Relaxed surfaces of AlGaNi2 (P-6m2)

Miller indices refer to the conventional cell with roughly a = 4.9 Å, c = 7.9 Å. A slab's termination, or an adsorbate's site, needn't be the most stable one. Unless it was free, the lattice is the bulk crystal's, which may come from another functional.

A (0001) slab (6 Al, 6 Ga and 12 Ni atoms), relaxed in RPBE with the first 12 atoms held:
24
Lattice="4.9995 0 0 -2.4998 4.3297 0 0 0 28.1866" pbc="T T F"
Ga 2.5 1.443 5.688
Al 0 2.886 5.762
Al 0 0 7.721
Ni -1.249 2.166 7.769
Ni 1.249 2.166 7.769
Ni 0 4.328 7.769
Ga 2.5 1.443 9.789
Al 0 2.886 9.787
Ga 0 0 11.825
Ni -1.247 2.167 11.825
Ni 1.247 2.167 11.825
Ni 0 4.326 11.825
Ga 2.5 1.443 13.848
Al 0 2.886 13.852
Al 0 0 15.879
Ni -1.248 2.166 15.886
Ni 1.248 2.166 15.886
Ni 0 4.328 15.886
Ga 2.5 1.443 17.913
Al 0 2.886 17.905
Ni -1.245 2.168 19.862
Ni 1.245 2.168 19.862
Ni 0 4.324 19.862
Ga 0 0 20.068

A (0001) slab with H added as an adsorbate (18 Al, 18 Ga, 1 H and 36 Ni atoms), relaxed in RPBE with the first 36 atoms held:
73
Lattice="0 8.6594 0 -7.4993 4.3297 0 0 0 28.1866" pbc="T T F"
Ga -2.5 1.443 5.688
Ga -5 5.773 5.688
Ga 0 5.773 5.688
Al -5 2.886 5.762
Al 0 2.886 5.762
Al -2.5 7.216 5.762
Al 0 0 7.721
Al -2.5 4.33 7.721
Al -5 8.659 7.721
Ni -3.751 2.166 7.769
Ni -1.249 2.166 7.769
Ni -5 4.328 7.769
Ni 0 4.328 7.769
Ni -6.251 6.495 7.769
Ni -3.749 6.495 7.769
Ni -1.251 6.495 7.769
Ni -2.5 8.658 7.769
Ni -6.248 10.825 7.769
Ga -2.5 1.443 9.789
Al -5 2.886 9.787
Al 0 2.886 9.787
Ga -5 5.773 9.789
Ga 0 5.773 9.789
Al -2.5 7.216 9.787
Ga 0 0 11.825
Ni -3.753 2.167 11.825
Ni -1.247 2.167 11.825
Ni -5 4.326 11.825
Ga -2.5 4.33 11.825
Ni 0 4.326 11.825
Ni -6.252 6.496 11.825
Ni -3.747 6.496 11.825
Ni -1.253 6.496 11.825
Ga -5 8.659 11.825
Ni -2.5 8.656 11.825
Ni -6.246 10.826 11.825
Ga -2.503 1.445 13.848
Ga -5 5.77 13.848
Ga -7.496 10.104 13.848
Al -5 2.886 13.856
Al 0 2.886 13.856
Al -2.5 7.216 13.856
Al -0.001 0.001 15.884
Ni -3.752 2.166 15.893
Ni -1.251 2.165 15.887
Ni -5 4.327 15.893
Al -2.498 4.33 15.884
Ni 0.001 4.33 15.887
Ni -6.249 6.494 15.887
Ni -3.75 6.494 15.887
Ni -1.249 6.495 15.887
Al -5 8.658 15.884
Ni -2.5 8.66 15.887
Ni -6.247 10.826 15.893
Ga -2.516 1.453 17.921
Al -5 2.886 17.926
Al 0 2.886 17.898
Ga -5 5.754 17.921
Al -2.5 7.216 17.898
Ga -7.483 10.112 17.921
Ni -1.249 2.174 19.848
Ni -6.257 6.491 19.848
Ni -3.742 6.491 19.848
Ni -1.25 6.503 19.848
Ni -7.492 8.655 19.848
Ni -2.507 8.655 19.848
Ni -3.749 2.164 19.923
Ni -5 4.33 19.923
Ni -6.25 10.824 19.923
Ga -0.017 0.01 20.059
Ga -2.483 4.339 20.059
Ga -5 8.64 20.059
H -5 2.886 20.815

A (0001) slab with H added as an adsorbate (18 Al, 18 Ga, 1 H and 36 Ni atoms), relaxed in RPBE with the first 36 atoms held:
73
Lattice="0 8.6594 0 -7.4993 4.3297 0 0 0 28.1866" pbc="T T F"
Ga -2.5 1.443 5.688
Ga -5 5.773 5.688
Ga 0 5.773 5.688
Al -5 2.886 5.762
Al 0 2.886 5.762
Al -2.5 7.216 5.762
Al 0 0 7.721
Al -2.5 4.33 7.721
Al -5 8.659 7.721
Ni -3.751 2.166 7.769
Ni -1.249 2.166 7.769
Ni -5 4.328 7.769
Ni 0 4.328 7.769
Ni -6.251 6.495 7.769
Ni -3.749 6.495 7.769
Ni -1.251 6.495 7.769
Ni -2.5 8.658 7.769
Ni -6.248 10.825 7.769
Ga -2.5 1.443 9.789
Al -5 2.886 9.787
Al 0 2.886 9.787
Ga -5 5.773 9.789
Ga 0 5.773 9.789
Al -2.5 7.216 9.787
Ga 0 0 11.825
Ni -3.753 2.167 11.825
Ni -1.247 2.167 11.825
Ni -5 4.326 11.825
Ga -2.5 4.33 11.825
Ni 0 4.326 11.825
Ni -6.252 6.496 11.825
Ni -3.747 6.496 11.825
Ni -1.253 6.496 11.825
Ga -5 8.659 11.825
Ni -2.5 8.656 11.825
Ni -6.246 10.826 11.825
Ga -5 5.773 13.85
Ga 0 5.773 13.85
Ga -2.5 1.443 13.851
Al -4.997 2.885 13.853
Al -0.002 2.885 13.853
Al -2.5 7.219 13.853
Ni -3.751 2.165 15.894
Ni -1.249 2.165 15.894
Al -7.498 4.329 15.884
Ni -4.999 4.326 15.887
Al -2.5 4.331 15.884
Ni -0.001 4.326 15.887
Ni -6.253 6.496 15.887
Ni -3.747 6.497 15.887
Ni -1.253 6.497 15.887
Al -5.001 8.659 15.884
Ni -2.5 8.658 15.894
Ni -6.246 10.826 15.887
Ga -2.5 1.443 17.935
Al -4.988 2.88 17.913
Al -0.011 2.88 17.913
Ga -5 5.773 17.908
Ga 0 5.773 17.908
Al -2.5 7.229 17.913
Ni -4.993 4.322 19.848
Ni -0.006 4.322 19.848
Ni -6.259 6.493 19.848
Ni -3.746 6.504 19.848
Ni -1.253 6.504 19.848
Ni -6.24 10.822 19.848
Ni -3.759 2.17 19.931
Ni -1.241 2.17 19.931
Ni -2.5 8.649 19.931
Ga -7.486 4.322 20.061
Ga -2.5 4.346 20.061
Ga -5.013 8.651 20.061
H -2.5 1.443 20.819

A (0001) slab with H added as an adsorbate (18 Al, 18 Ga, 1 H and 36 Ni atoms), relaxed in RPBE with the first 36 atoms held:
73
Lattice="0 8.6594 0 -7.4993 4.3297 0 0 0 28.1866" pbc="T T F"
Ga 0 0 5.618
Ga -2.5 4.33 5.618
Ga -5 8.659 5.618
Ni -3.755 2.168 5.822
Ni -1.245 2.168 5.822
Ni -5 4.324 5.822
Ni 0 4.324 5.822
Ni -6.255 6.498 5.822
Ni -3.744 6.498 5.822
Ni -1.255 6.498 5.822
Ni -2.5 8.653 5.822
Ni -6.244 10.827 5.822
Ga -2.5 1.443 7.772
Al -5 2.886 7.777
Al 0 2.886 7.777
Ga -5 5.773 7.772
Ga 0 5.773 7.772
Al -2.5 7.216 7.777
Al 0 0 9.801
Ni -3.752 2.166 9.801
Ni -1.247 2.166 9.801
Ni -5 4.327 9.801
Al -2.5 4.33 9.801
Ni 0 4.327 9.801
Ni -6.252 6.496 9.801
Ni -3.747 6.496 9.801
Ni -1.253 6.496 9.801
Al -5 8.659 9.801
Ni -2.5 8.656 9.801
Ni -6.247 10.826 9.801
Ga -2.5 1.443 11.825
Al -5 2.886 11.824
Al 0 2.886 11.824
Ga -5 5.773 11.825
Ga 0 5.773 11.825
Al -2.5 7.216 11.824
Ga 0 0.002 13.85
Ni -1.244 2.168 13.855
Ni -4.997 4.333 13.85
Ga -2.498 4.329 13.85
Ni 0 4.323 13.855
Ni -6.256 6.498 13.855
Ni -3.751 6.491 13.85
Ni -1.246 6.495 13.85
Ga -5.001 8.659 13.85
Ni -2.503 8.663 13.85
Ni -6.253 10.825 13.85
Ni -3.748 10.82 13.85
Ga -2.451 1.472 15.902
Al -5 2.886 15.857
Al 0 2.886 15.943
Ga 0 5.716 15.902
Ga -5.049 5.801 15.902
Al -2.5 7.216 15.857
Ni -4.991 4.315 17.869
Ni -3.732 6.495 17.869
Ni -1.259 6.509 17.869
Ni -2.508 8.644 17.869
Ni -6.241 10.839 17.869
Ni -3.767 10.824 17.869
Al 0 0.015 17.966
Ni -1.261 2.158 18.009
Al -2.487 4.322 17.966
Ni 0 4.342 18.009
Ni -6.238 6.488 18.009
Al -5.013 8.652 17.966
Al -5 2.886 19.921
Al -2.5 7.216 19.921
Al 0 2.886 19.956
Ga -4.817 5.668 19.953
Ga 0 5.984 19.953
Ga -2.682 9.997 19.953
H 0 2.886 21.566

A (0001) slab with CH3 added as an adsorbate (18 Al, 1 C, 18 Ga, 3 H and 36 Ni atoms), relaxed in RPBE with the first 36 atoms held:
76
Lattice="0 8.6594 0 -7.4993 4.3297 0 0 0 28.1866" pbc="T T F"
Ga 0 0 5.618
Ga -2.5 4.33 5.618
Ga -5 8.659 5.618
Ni -3.755 2.168 5.822
Ni -1.245 2.168 5.822
Ni -5 4.324 5.822
Ni 0 4.324 5.822
Ni -6.255 6.498 5.822
Ni -3.744 6.498 5.822
Ni -1.255 6.498 5.822
Ni -2.5 8.653 5.822
Ni -6.244 10.827 5.822
Ga -2.5 1.443 7.772
Al -5 2.886 7.777
Al 0 2.886 7.777
Ga -5 5.773 7.772
Ga 0 5.773 7.772
Al -2.5 7.216 7.777
Al 0 0 9.801
Ni -3.752 2.166 9.801
Ni -1.247 2.166 9.801
Ni -5 4.327 9.801
Al -2.5 4.33 9.801
Ni 0 4.327 9.801
Ni -6.252 6.496 9.801
Ni -3.747 6.496 9.801
Ni -1.253 6.496 9.801
Al -5 8.659 9.801
Ni -2.5 8.656 9.801
Ni -6.247 10.826 9.801
Ga -2.5 1.443 11.825
Al -5 2.886 11.824
Al 0 2.886 11.824
Ga -5 5.773 11.825
Ga 0 5.773 11.825
Al -2.5 7.216 11.824
Ni -4.995 4.333 13.85
Ni -3.75 6.489 13.85
Ni -1.245 6.497 13.85
Ni -2.504 8.663 13.85
Ni -6.254 10.826 13.85
Ni -3.749 10.819 13.85
Ga 0 0.002 13.851
Ni -1.243 2.169 13.859
Ga -2.498 4.329 13.851
Ni 0 4.322 13.859
Ni -6.256 6.498 13.859
Ga -5.001 8.658 13.851
Ga -2.447 1.474 15.904
Al -5 2.886 15.854
Ga 0 5.711 15.904
Ga -5.053 5.804 15.904
Al -2.5 7.216 15.854
Al 0 2.886 15.956
Ni -4.992 4.313 17.864
Ni -3.732 6.496 17.864
Ni -1.26 6.509 17.864
Ni -2.507 8.643 17.864
Ni -6.239 10.839 17.864
Ni -3.767 10.826 17.864
Al 0 0.018 17.964
Ni -1.262 2.158 18.036
Al -2.484 4.321 17.964
Ni 0 4.343 18.036
Ni -6.238 6.488 18.036
Al -5.015 8.651 17.964
Al -5 2.886 19.924
Ga -4.763 5.637 19.945
Ga -0.001 6.046 19.945
Al -2.5 7.216 19.924
Ga -2.736 9.966 19.945
Al 0 2.886 19.992
C 0 2.886 21.988
H -0.891 3.4 22.38
H -7.498 6.188 22.38
H -6.609 7.731 22.38

A (0001) slab with CH3 added as an adsorbate (18 Al, 1 C, 18 Ga, 3 H and 36 Ni atoms), relaxed in RPBE with the first 36 atoms held:
76
Lattice="0 8.6594 0 -7.4993 4.3297 0 0 0 28.1866" pbc="T T F"
Ga 0 0 5.618
Ga -2.5 4.33 5.618
Ga -5 8.659 5.618
Ni -3.755 2.168 5.822
Ni -1.245 2.168 5.822
Ni -5 4.324 5.822
Ni 0 4.324 5.822
Ni -6.255 6.498 5.822
Ni -3.744 6.498 5.822
Ni -1.255 6.498 5.822
Ni -2.5 8.653 5.822
Ni -6.244 10.827 5.822
Ga -2.5 1.443 7.772
Al -5 2.886 7.777
Al 0 2.886 7.777
Ga -5 5.773 7.772
Ga 0 5.773 7.772
Al -2.5 7.216 7.777
Al 0 0 9.801
Ni -3.752 2.166 9.801
Ni -1.247 2.166 9.801
Ni -5 4.327 9.801
Al -2.5 4.33 9.801
Ni 0 4.327 9.801
Ni -6.252 6.496 9.801
Ni -3.747 6.496 9.801
Ni -1.253 6.496 9.801
Al -5 8.659 9.801
Ni -2.5 8.656 9.801
Ni -6.247 10.826 9.801
Ga -2.5 1.443 11.825
Al -5 2.886 11.824
Al 0 2.886 11.824
Ga -5 5.773 11.825
Ga 0 5.773 11.825
Al -2.5 7.216 11.824
Ni -3.759 2.17 13.849
Ni -1.242 2.171 13.849
Ga -2.502 4.332 13.847
Ni -0.001 4.321 13.849
Ni -1.258 6.501 13.849
Ni -2.499 8.65 13.849
Ni -6.241 10.829 13.85
Ga -7.497 4.331 13.85
Ni -5 4.333 13.857
Ni -6.247 6.494 13.858
Ni -3.752 6.494 13.858
Ga -5 8.658 13.857
Ga -2.499 1.445 15.853
Al -5 2.951 15.903
Ga -0.001 5.773 15.854
Al -7.446 7.186 15.903
Al -2.554 7.186 15.903
Ga -5 5.773 15.954
Ni -1.266 2.166 17.86
Ni -0.008 4.344 17.861
Ni -1.236 6.495 17.86
Ni -2.494 8.674 17.859
Ni -6.258 10.813 17.86
Ni -3.742 10.813 17.859
Al -7.488 4.338 17.966
Ni -5 4.319 18.043
Al -2.512 4.338 17.967
Ni -6.26 6.502 18.041
Ni -3.74 6.502 18.041
Al -5 8.647 17.967
Al -0.204 3.005 19.876
Al -2.296 7.337 19.875
Al -5 11.308 19.875
Ga -2.5 1.445 20.005
Ga -5.002 5.776 20.036
Ga -0.001 5.775 20.005
C -4.993 5.772 22.055
H -5.887 5.258 22.433
H -4.099 5.253 22.425
H -4.988 6.803 22.431
